Relaxed structures: R-3c LaAlO3(01-12) on Pna21 CdP2(100)

1 cell of LaAlO3(01-12) on 1 of CdP2(100), with [01-1-1] along [001]; the film is strained by +1.0% and −3.2% in the plane and +1.0% along its normal. The learned potential PET-MAD placed the film on the substrate, for up to three pairs of terminations. DFT then relaxed up to 6 Å on each side of the interface, with the rest of the substrate held and the rest of the film rigid, and the same atoms of each slab alone.

The interface (10 Al, 8 Cd, 10 La, 30 O and 16 P atoms), relaxed in r2SCAN+rVV10:
74
Lattice="5.1701 0 0 0 5.4024 0 0 0 51.84" pbc="T T F"
P 4.522 2.498 6.724
Cd 2.795 0.645 7.009
P 3.411 3.843 8.016
P 0.71 1.497 8.168
P 1.788 3.017 9.274
Cd 0.014 4.845 9.615
Cd 2.588 2.16 11.508
P 4.375 0.318 11.843
P 3.357 4.176 12.967
P 0.772 1.226 13.091
P 1.79 5.085 14.215
Cd 0.003 3.242 14.55
Cd 2.588 0.541 16.468
P 4.375 2.384 16.803
P 3.357 3.927 17.926
P 0.772 1.475 18.051
P 1.79 3.019 19.174
Cd 0.003 4.861 19.509
Cd 2.628 2.169 21.412
P 4.376 0.306 21.747
P 3.384 4.173 22.89
P 0.83 1.168 22.974
P 1.868 5.135 24.21
Cd 0.181 3.206 24.311
O 4.23 2.701 26.032
La 4.242 0.403 26.266
Al 4.261 3.014 27.837
O 0.384 4.405 27.82
O 2.999 4.44 27.841
O 2.954 1.575 28.036
Al 1.672 0.25 28.136
O 0.371 1.553 28.054
La 1.676 2.955 29.769
O 4.252 3.111 29.805
O 1.673 0.112 29.919
La 4.262 0.262 29.894
O 3.03 1.552 31.675
O 0.448 1.694 31.658
Al 1.67 0.263 31.787
Al 4.255 2.971 31.754
O 2.897 4.249 31.862
O 0.311 4.383 31.856
La 4.25 0.264 33.677
O 1.662 0.389 33.675
O 4.254 2.84 33.676
La 1.666 2.965 33.675
O 0.438 4.247 35.495
O 3.025 4.386 35.489
Al 1.662 0.264 35.583
Al 4.247 2.965 35.584
O 0.302 1.548 35.678
O 2.886 1.682 35.672
O 1.659 0.139 37.492
La 4.242 0.264 37.49
La 1.655 2.965 37.493
O 4.237 3.09 37.491
O 3.013 1.545 39.311
O 0.43 1.685 39.305
Al 1.652 0.263 39.4
Al 4.237 2.965 39.399
O 2.878 4.249 39.494
O 0.291 4.383 39.488
O 1.646 0.425 41.239
La 4.228 0.272 41.269
O 4.24 2.817 41.362
La 1.644 2.98 41.39
Al 1.645 0.292 43.011
O 0.377 4.357 43.12
O 2.957 4.398 43.111
O 2.928 1.53 43.349
O 0.317 1.482 43.35
Al 4.232 2.886 43.377
La 4.232 0.003 44.888
O 4.232 3.297 45.166

The strained slab of R-3c LaAlO3(01-12) alone (10 Al, 10 La and 30 O atoms), relaxed in r2SCAN+rVV10:
50
Lattice="5.1701 0 0 0 5.4024 0 0 0 33.6" pbc="T T F"
O 4.279 2.596 7.203
La 4.277 0.461 7.496
Al 4.274 3.019 8.983
O 0.396 4.413 9.009
O 3.002 4.432 9.004
O 0.393 1.544 9.276
O 2.968 1.561 9.264
Al 1.691 0.236 9.361
La 1.692 2.941 10.979
O 4.264 3.122 11.004
O 1.692 0.083 11.134
La 4.278 0.25 11.108
O 3.043 1.544 12.882
O 0.46 1.681 12.861
Al 1.685 0.25 13
Al 4.269 2.962 12.96
O 2.913 4.238 13.075
O 0.327 4.372 13.069
La 4.265 0.253 14.89
O 1.677 0.378 14.888
O 4.269 2.829 14.888
La 1.682 2.954 14.887
O 0.453 4.236 16.708
O 3.04 4.375 16.702
Al 1.677 0.253 16.796
Al 4.262 2.954 16.796
O 0.318 1.537 16.891
O 2.902 1.671 16.885
O 1.674 0.128 18.704
La 4.257 0.253 18.703
La 1.67 2.954 18.706
O 4.252 3.079 18.704
O 3.029 1.535 20.524
O 0.445 1.674 20.518
Al 1.667 0.253 20.612
Al 4.252 2.954 20.612
O 2.893 4.238 20.707
O 0.307 4.372 20.7
La 4.243 0.261 22.481
O 1.662 0.414 22.452
O 4.255 2.806 22.574
La 1.659 2.969 22.603
Al 1.661 0.281 24.224
O 0.392 4.346 24.332
O 2.973 4.387 24.323
O 0.332 1.471 24.563
O 2.943 1.519 24.562
Al 4.247 2.875 24.589
La 4.247 5.394 26.1
O 4.248 3.286 26.379
